Relaxed structures: amorphous Hf46Mg36Zr18 oxide

A learned potential made each cell by melting and quenching, and DFT then relaxed it at 0 K.

A cell of the glass, with its volume free (Hf18Mg14O64Zr7), relaxed in r2SCAN+rVV10:
103
Lattice="10.8332 0 0 0 10.8332 0 0 0 10.8332" pbc="T T T"
O 4.494 1.347 0.11
Mg 1.86 6.215 0.194
O 8.056 9.077 0.318
O 6.242 3.361 0.451
O 9.967 4.278 0.547
O 1.171 8.115 0.659
Mg 8.101 3.859 0.809
O 3.003 10.031 0.848
Mg 6.323 1.49 0.935
Hf 0.843 3.246 0.865
O 9.221 6.882 0.879
Mg 4.737 4.651 0.994
O 8.548 1.945 1.42
O 3.382 6.025 1.396
Hf 7.218 7.525 1.384
Zr 8.745 10.769 1.36
Hf 3.066 1.219 1.5
O 5.425 8.258 1.59
O 6.323 5.769 1.728
O 2.606 3.128 1.928
O 1.043 5.191 1.974
O 10.173 9.396 2.006
Mg 4.656 9.839 2.104
Hf 9.993 5.69 2.247
O 1.344 0.5 2.255
Hf 1.521 9.358 2.265
O 6.755 10.805 2.266
O 8.423 4.503 2.741
O 10.745 2.762 2.811
Zr 4.261 7.016 2.826
O 4.313 0.753 3.003
O 4.543 4.405 3.013
O 3.234 8.745 3.114
O 7.875 7.976 3.193
O 6.75 2.528 3.329
Hf 8.888 2.539 3.524
Hf 2.426 4.572 3.467
Zr 6.397 4.61 3.563
Mg 0.438 1.026 3.804
O 9.308 0.586 3.88
O 10.304 6.773 3.897
Mg 9.771 8.736 3.902
Hf 6.027 0.72 4.084
O 2.994 6.264 4.245
O 5.653 6.519 4.351
O 0.768 9.769 4.386
O 5.88 9.476 4.678
O 0.772 4.505 4.789
Hf 7.132 7.794 5.107
O 9.114 3.559 5.313
O 3.212 3.762 5.259
O 8.129 6.029 5.428
O 1.352 1.477 5.503
O 6.009 4.162 5.522
O 7.331 1.27 5.584
Mg 4.306 5.42 5.634
Hf 10.272 5.73 5.707
O 8.749 8.939 5.659
Mg 8.875 0.084 5.918
O 4.84 0.643 5.928
Zr 1.437 10.39 6.199
Hf 1.681 3.329 6.324
Hf 4.747 9.466 6.42
O 0.239 7.397 6.526
O 2.873 8.984 6.523
Hf 7.692 4.262 6.559
O 5.903 7.89 6.892
O 10.539 10.658 7.081
O 3.397 6.147 7.24
Hf 6.282 1.16 7.323
O 0.764 4.934 7.399
Mg 9.927 8.774 7.37
O 9.156 5.334 7.595
O 7.93 10.816 7.831
O 6.361 5.351 7.911
O 2.339 2.68 8.032
O 7.546 2.733 7.992
Hf 1.52 6.866 8
O 5.391 10.282 8.228
O 5.082 2.362 8.444
O 2.348 10.791 8.589
Zr 4.749 6.613 8.692
Mg 7.862 6.443 8.782
O 8.746 8.232 8.805
O 0.687 8.735 8.818
O 10.281 2.476 9.147
Mg 0.533 0.763 9.219
Mg 8.712 1.324 9.176
Hf 3.353 1.535 9.212
Hf 6.237 3.83 9.335
Hf 10.28 4.518 9.256
Zr 7.142 9.52 9.299
O 2.988 7.378 9.478
O 0.141 6.47 9.572
O 6.323 7.604 9.71
O 8.084 4.716 9.829
O 4.669 5.001 9.865
Mg 2.352 9.188 9.957
O 1.41 4.396 10.206
O 7.305 0.513 10.334
O 10.002 10.618 10.349
Zr 10.194 8.405 10.482
O 1.799 1.677 10.639

A cell of the glass, with its volume free (Hf18Mg14O64Zr7), relaxed in r2SCAN+rVV10:
103
Lattice="10.7438 0 0 0 10.7438 0 0 0 10.7438" pbc="T T T"
Hf 6.711 6.568 0.24
Zr 6.894 9.858 0.181
Mg 0.702 2.71 0.361
Mg 8.869 4.57 0.456
O 5.286 4.981 0.491
O 7.619 3.029 0.611
Hf 3.603 0.657 0.68
O 3.195 9.439 0.677
O 8.105 0.722 0.887
O 3.161 6.826 0.878
Mg 1.612 8.089 0.961
Mg 9.657 10.264 1.198
O 4.448 2.473 1.346
O 8.153 6.097 1.536
O 8.078 8.926 1.451
O 0.69 9.647 1.506
O 2.337 4.413 1.554
O 10.043 3.455 1.744
Mg 4.567 8.457 1.719
O 5.519 10.273 1.806
O 1.725 1.795 1.857
O 5.862 7.011 2.151
O 0.948 6.637 2.446
Zr 8.504 2.214 2.494
O 3.369 0.411 2.84
Mg 0.416 4.635 2.791
O 9.906 0.587 2.894
Mg 6.068 5.112 2.897
Hf 2.944 6.138 2.86
Hf 1.235 0.143 2.993
Hf 3.241 2.841 2.984
Hf 7.596 7.643 3.073
O 7.456 3.775 3.259
O 3.573 8.01 3.258
O 4.236 4.681 3.394
O 9.405 8.37 3.646
Hf 5.392 0.191 3.725
O 7.364 1.019 3.921
Mg 8.638 10.153 4.039
O 1.693 3.75 4.111
O 6.794 9.183 4.133
O 4.683 2.07 4.227
Hf 0.182 7.34 4.306
O 10.127 5.464 4.389
O 7.19 6.138 4.371
O 1.344 9.219 4.39
O 9.351 2.751 4.736
O 2.17 6.554 4.794
O 1.184 0.924 4.898
Zr 8.332 4.632 4.966
Mg 0.479 2.634 5.22
Hf 3.209 8.467 5.181
O 4.501 9.96 5.219
Mg 1.999 4.854 5.777
O 9.392 10.656 5.823
Mg 4.991 2.889 5.91
Hf 8.105 1.587 5.959
O 4.653 7.359 6.04
O 6.94 3.293 6.073
Mg 6.109 8.913 6.14
O 10.601 8.053 6.174
Hf 0.635 10.228 6.209
O 6.728 0.249 6.639
O 3.705 4.237 6.565
O 1.077 3.392 6.944
O 7.78 8.219 6.954
O 2.205 8.915 6.969
O 8.961 4.94 7.068
O 4.206 1.739 7.327
Zr 4.515 5.887 7.312
O 1.42 5.923 7.353
O 6.408 5.674 7.543
O 1.409 0.876 7.639
Mg 8.568 9.876 7.593
O 8.958 1.947 7.719
Mg 7.393 3.962 7.927
Hf 0.756 7.69 7.931
O 5.214 9.205 8.122
Hf 2.607 2.603 8.217
Zr 10.721 4.597 8.237
Hf 8.109 6.749 8.178
O 10.516 9.669 8.158
Zr 5.445 0.464 8.263
O 6.69 2.445 8.909
O 10.086 6.53 8.854
O 3.704 6.525 9.036
O 3.361 10.577 9.223
O 7.638 10.676 9.173
O 4.152 3.613 9.345
Hf 1.185 10.628 9.355
O 1.652 4.236 9.508
Zr 3.8 8.609 9.515
O 7.599 5.216 9.694
O 7.666 7.898 9.744
O 1.598 8.492 9.657
Hf 8.6 1.743 9.755
O 9.858 3.493 9.775
O 2.16 1.7 10.078
O 10.381 0.788 10.338
O 5.389 0.86 10.354
Hf 5.731 3.051 10.601
Hf 3.237 5.064 10.555
O 5.429 8.295 10.697

A cell of the glass, with its volume free (Hf17Mg14O62Zr7), relaxed in r2SCAN+rVV10:
100
Lattice="10.6062 0 0 0 10.6062 0 0 0 10.6062" pbc="T T T"
O 6.975 3.018 0.056
O 10.12 0.686 0.331
Hf 7.974 5.021 0.341
Mg 6.469 9.688 0.36
Mg 3.878 1.547 0.453
O 3.563 5.058 0.576
Hf 3.111 9.152 0.707
O 0.027 8.457 0.856
Hf 0.37 2.382 1.006
O 6.086 5.364 1.057
Mg 0.902 6.853 1.12
O 4.625 10.465 1.073
O 2.267 2.175 1.242
O 4.82 2.925 1.425
O 8.285 9.368 1.411
O 8.678 6.518 1.624
O 2.728 7.371 1.667
Zr 4.852 6.712 1.889
O 6.018 8.413 1.885
Hf 10.197 9.994 1.965
Mg 3.105 3.814 2.125
O 1.901 9.956 2.233
Hf 6.616 2.718 2.253
O 8.139 4.022 2.335
O 0.314 3.754 2.503
O 10.399 1.305 2.754
O 7.021 0.94 2.887
O 0.728 6.191 2.89
Zr 7.79 8.008 2.949
Mg 5.498 10.163 2.917
Zr 9.573 5.223 3.23
O 3.905 5.435 3.309
O 6.368 6.503 3.531
O 3.931 8.334 3.693
O 9.398 9.301 3.739
Hf 2.408 6.783 3.793
O 4.211 0.599 4.01
O 2.448 2.98 3.963
O 5.763 3.27 4.068
Hf 2.613 9.919 4.144
Hf 0.451 2.46 4.246
O 6.722 9.277 4.322
O 9.008 6.848 4.366
Mg 8.144 0.125 4.526
O 1.304 8.348 4.546
O 1.201 0.53 4.931
Zr 4.047 2.416 4.919
O 9.872 4.089 4.896
Hf 5.73 5.196 4.909
O 9.242 1.586 5.357
O 1.898 5.811 5.458
Hf 10.137 8.131 5.506
Zr 5.541 8.646 5.793
O 4.716 6.741 5.888
O 4.225 4.18 6.048
O 7.289 4.935 6.024
O 3.672 9.434 6.083
Mg 8.339 3.257 6.154
Mg 0.39 4.849 6.279
O 8.969 9.636 6.259
O 0.931 2.567 6.423
Hf 10.567 0.558 6.618
O 3.815 1.633 6.804
O 6.259 10.343 6.861
Hf 3.287 5.773 6.955
O 10.11 6.583 6.964
O 0.758 9.213 6.982
O 6.828 7.796 7.241
O 6.941 2.458 7.642
Mg 8.109 5.82 7.653
O 1.73 4.585 7.802
Zr 2.701 9.52 7.85
O 9.27 3.86 7.853
Hf 2.27 2.554 7.997
O 2.607 7.448 7.98
O 1.489 0.691 8.15
Hf 5.399 1.104 8.065
Hf 7.851 9.483 8.136
O 9.349 0.809 8.263
Mg 0.482 7.615 8.454
O 4.341 5.511 8.69
O 9.586 8.822 8.937
O 4.217 10.326 8.936
Hf 8.226 2.248 9.128
Mg 5.824 7.077 9.061
Zr 0.06 4.654 9.179
O 6.78 5.259 9.249
O 4.168 2.528 9.275
O 6.986 0.48 9.413
Mg 0.16 10.303 9.457
O 1.104 2.922 9.63
O 9.146 6.068 9.625
O 7.13 8.379 9.701
O 1.859 9.252 9.792
O 1.099 6.231 9.917
Mg 3.027 6.429 9.853
Hf 5.096 4.22 10.16
O 9.467 3.56 10.532
O 4.42 7.718 10.475
Mg 8.912 7.948 10.589

A cell of the glass, with its volume free (Hf18Mg14O64Zr7), relaxed in r2SCAN+rVV10:
103
Lattice="10.7552 0 0 0 10.7552 0 0 0 10.7552" pbc="T T T"
O 9.454 9.575 0.059
Mg 2.31 7.171 0.242
O 2.903 5.105 0.345
O 6.564 5.416 0.342
Hf 3.849 10.144 0.331
O 4.207 7.999 0.381
O 9.165 2.628 0.476
O 5.722 2.601 0.564
O 0.765 3.435 0.873
Mg 4.837 4.362 0.874
O 5.869 10.06 0.906
Hf 0.31 10.369 0.922
O 2.797 1.14 1.03
Hf 7.424 1.829 1.102
O 1.964 9.245 1.13
Mg 5.855 7.164 1.169
Mg 8.318 5.243 1.323
O 9.221 7.078 1.41
Mg 8.227 8.945 1.441
Zr 1.918 4.659 2.071
O 1.678 6.841 2.14
O 7.798 0.216 2.238
O 10.45 0.963 2.219
Hf 10.14 2.984 2.385
O 8.005 3.565 2.354
O 3.928 10.279 2.39
O 3.683 3.488 2.461
O 5.105 5.77 2.459
O 10.475 5.031 2.637
O 6.884 8.151 2.595
O 10.086 9.177 2.734
Hf 3.203 1.433 3.033
Hf 10.521 7.081 3.032
Zr 5.903 9.992 2.956
Zr 2.67 8.763 3.052
O 1.303 2.815 3.395
O 5.313 1.213 3.507
Zr 9.284 0.132 3.789
O 1.945 10.551 3.801
Hf 4.514 4.851 4.016
O 4.509 8.575 3.963
O 2.464 5.081 4.132
O 9.3 2.232 4.246
Mg 7.662 3.504 4.223
Mg 7.653 7.94 4.376
O 1.336 7.92 4.462
O 7.51 9.958 4.494
O 9.304 6.967 4.636
O 5.848 3.601 4.808
O 3.406 2.328 5.022
Hf 1.687 3.387 5.347
O 4.234 6.36 5.361
Mg 0.998 9.782 5.35
Hf 5.42 1.707 5.523
O 0.436 5.044 5.497
O 9.912 10.432 5.611
O 8.426 4.43 5.704
Hf 2.127 6.386 5.81
O 4.768 10.474 5.888
O 6.746 7.82 6.024
Hf 4.832 8.275 5.957
O 7.445 1.579 6.11
O 0.474 2.183 6.374
Mg 7.987 10.35 6.383
Hf 9.62 5.912 6.462
Zr 9.149 2.719 6.55
O 2.644 4.618 6.848
O 2.949 8.026 6.779
O 1.984 10.38 6.922
O 0.492 7.104 7.015
O 4.933 1.796 7.468
O 9.813 4.322 7.784
Hf 3.887 10.74 7.802
Mg 7.014 8.013 7.941
Hf 0.831 0.92 8.031
O 5.2 9.046 7.992
O 8.539 6.71 8.175
O 7.84 9.782 8.192
Zr 1.423 8.457 8.265
O 9.644 1.822 8.385
O 5.713 6.465 8.418
O 10.71 9.854 8.375
O 7.297 3.474 8.63
O 2.614 1.419 8.707
Hf 2.9 4.733 8.877
O 2.689 6.686 8.994
Mg 4.356 7.693 9.124
O 1.279 3.616 9.178
Hf 7.107 5.364 9.185
Mg 9.104 0.076 9.257
Hf 5.794 2.265 9.253
O 2.931 9.446 9.302
O 4.613 3.913 9.415
O 4.894 0.38 9.602
Hf 10.084 3.527 9.648
Mg 6.574 9.948 9.748
O 7.427 1.026 10.023
O 0.56 7.667 10.011
Zr 9.341 7.442 10.066
O 0.451 0.917 10.18
O 9.133 5.272 10.245
O 7.34 8.027 10.334
Mg 1.945 2.208 10.475

A cell of the glass, with its volume free (Hf18Mg14O64Zr7), relaxed in r2SCAN+rVV10:
103
Lattice="10.8467 0 0 0 10.8467 0 0 0 10.8467" pbc="T T T"
Hf 6.794 2.172 0.094
Mg 0.272 3.475 0.059
O 0.939 10.773 0.103
O 4.869 5.614 0.227
Mg 3.239 4.501 0.41
Hf 0.474 6.573 0.353
O 1.724 8.138 0.408
O 6.309 8.516 0.579
O 9.798 5.018 0.726
Hf 4.952 10.03 0.891
O 8.372 1.524 1.043
O 1.433 4.893 0.987
Hf 2.056 1.123 1.306
O 7.436 6.13 1.389
O 4.084 0.907 1.539
Mg 0.592 9.327 1.547
O 0.386 2.453 1.713
O 5.874 2.997 1.762
O 10.314 7.547 1.767
Mg 5.757 4.995 1.872
O 3.47 4.264 2.475
Zr 6.488 7.866 2.464
O 4.648 8.885 2.545
Hf 9.451 1.826 2.585
Hf 9.122 5.856 2.553
O 10.327 10.717 2.572
O 2.061 10.159 2.688
O 8.789 3.707 2.997
Hf 1.396 3.918 2.999
O 2.404 2.047 3.102
Hf 4.449 2.426 3.126
O 7.088 9.796 3.065
O 10.82 5.334 3.448
O 8.37 7.7 3.42
O 5.557 6.272 3.454
O 2.438 7.058 3.756
Hf 9.067 9.687 3.769
Zr 3.147 8.832 3.923
Mg 3.695 5.524 4.081
Mg 1.183 0.439 4.216
O 8.496 1.006 4.227
O 0.087 2.752 4.352
O 8.008 5.564 4.438
O 4.949 1.119 4.582
O 5.026 3.808 4.57
Mg 0.878 6.428 4.842
O 10.464 8.141 4.766
Mg 6.267 10.437 4.809
O 1.986 4.546 4.903
Zr 9.182 3.884 5.047
O 10.456 10.644 5.268
O 4.669 9.314 5.403
Hf 6.156 5.23 5.507
Hf 8.714 7.241 5.464
O 2.044 9.653 5.457
O 2.19 1.38 5.562
O 8.144 9.441 5.583
O 7.393 3.491 5.82
O 4.249 6.21 5.899
Mg 3.6 0.167 6.001
Mg 5.688 2.407 5.994
O 9.961 5.601 6
Hf 1.275 2.925 6.207
Hf 8.861 0.672 6.26
O 6.906 7.041 6.404
O 6.821 0.69 6.503
Zr 0.372 9.156 6.528
O 9.807 2.477 6.668
O 1.356 7.089 6.733
Mg 5.072 7.918 6.745
O 3.217 3.46 6.935
O 9.552 7.817 7.305
O 5.656 4.55 7.374
Zr 2.9 5.53 7.373
O 1.032 4.53 7.587
O 4.367 1 7.697
O 9.877 10.576 7.78
Hf 10.65 6.126 7.969
O 1.551 1.692 8.078
Mg 7.719 7.943 8.066
O 6.208 9.132 8.274
O 1.406 9.572 8.329
Zr 6.123 0.306 8.438
O 3.962 7.265 8.397
Mg 8.913 2.988 8.474
O 9.211 4.876 8.64
Hf 3.306 2.527 8.72
O 7.568 1.633 8.891
Zr 0.279 0.612 9.141
O 3.431 4.578 9.182
O 6.82 6.559 9.244
Hf 5.544 4.761 9.334
O 1.438 6.475 9.283
Hf 2.436 8.282 9.382
O 10.25 2.265 9.698
O 5.118 2.737 9.699
O 9.831 7.066 9.813
Mg 5.433 7.864 9.775
O 7.284 4.023 10.225
O 3.969 9.308 10.218
Hf 8.356 5.75 10.301
O 6.088 0.306 10.54
O 2.372 2.498 10.665

A cell of the glass, with its volume free (Hf18Mg14O64Zr7), relaxed in r2SCAN+rVV10:
103
Lattice="10.6016 0 0 0 10.6016 0 0 0 10.6016" pbc="T T T"
Zr 5.935 7.041 0.109
O 9.012 9.126 0.109
Mg 3.042 9.773 0.11
Zr 0.143 10.333 0.053
Hf 7.902 2.865 0.408
Mg 0.394 5.094 0.695
O 1.762 0.596 0.824
O 9.605 1.396 0.829
O 4.72 5.582 0.891
O 1.318 3.309 1.11
Hf 3.004 2.115 1.199
O 4.382 0.383 1.345
O 7.099 1.22 1.405
O 9.259 3.97 1.543
Hf 3.054 6.877 1.457
O 7.457 6.943 1.465
Zr 9.535 7.537 1.524
O 6.601 3.559 2.037
O 2.692 8.906 2.008
Mg 8.464 10.508 2.021
O 0.816 6.617 2.113
O 10.377 9.44 2.204
O 4.958 7.696 2.326
Hf 10.55 2.472 2.387
Mg 7.8 5.128 2.428
Mg 4.841 4.507 2.549
O 6.855 9.399 2.502
Hf 4.74 9.618 2.819
O 3.788 2.751 2.899
O 3.241 5.63 3.1
O 8.87 6.834 3.35
O 8.894 1.345 3.489
Hf 7.061 2.22 3.474
O 1.051 1.182 3.56
O 6.073 5.77 3.628
Zr 7.013 7.701 3.566
Hf 1.395 9.666 3.553
O 0.429 3.906 3.774
O 5.796 0.649 3.91
Hf 1.423 6.022 4.063
O 3.28 10.44 4.128
O 8.037 3.962 4.232
Mg 4.273 6.778 4.385
O 2.412 7.845 4.467
Hf 4.091 1.703 4.626
O 5.607 3.114 4.779
O 5.258 8.62 4.757
O 8.08 9.236 4.875
Mg 9.654 4.546 4.99
Mg 9.398 0.238 5.18
O 0.327 9.439 5.246
Mg 1.005 2.478 5.251
O 10.473 6.294 5.3
Hf 6.597 4.817 5.423
O 2.141 5.125 5.644
O 7.267 6.748 5.768
Zr 6.506 10.181 5.775
Mg 3.471 9.192 5.879
O 2.852 2.489 5.951
Mg 9.107 7.628 5.957
O 7.541 1.312 6.147
O 4.865 5.689 6.055
O 4.742 0.535 6.328
O 10.595 1.147 6.459
O 10.518 3.704 6.512
Mg 3.591 4.309 6.684
Hf 0.724 5.599 7.15
O 2.41 10.372 7.068
O 7.281 4.314 7.291
O 4.033 7.97 7.333
Hf 5.822 7.058 7.368
O 6.502 8.976 7.362
O 9.267 8.99 7.436
Hf 0.602 9.632 7.435
O 9.412 6.24 7.5
O 1.265 7.581 7.53
O 4.877 2.914 7.671
Hf 3.425 1.356 7.798
Hf 6.856 2.369 7.844
Hf 10.478 2.38 8.088
O 2.563 5.238 8.103
O 1.816 2.346 8.565
O 10.322 0.424 8.843
O 7.256 0.463 8.808
Zr 2.878 7.16 8.819
O 4.97 6.096 8.943
Hf 7.924 9.132 8.905
O 8.645 2.928 8.991
Hf 8.717 5.288 9.035
O 7.339 7.097 8.96
O 0.13 4.433 9.051
O 4.094 0.367 9.395
Mg 2.119 4.069 9.612
O 1.446 9.124 9.597
O 6.212 2.458 9.85
Mg 5.226 4.284 9.913
O 7.176 4.794 10.326
O 6.298 9.106 10.315
Zr 5.852 0.464 10.426
O 3.701 3.197 10.399
O 3.892 7.975 10.45
O 2.107 5.953 10.526
O 9.643 6.318 10.565
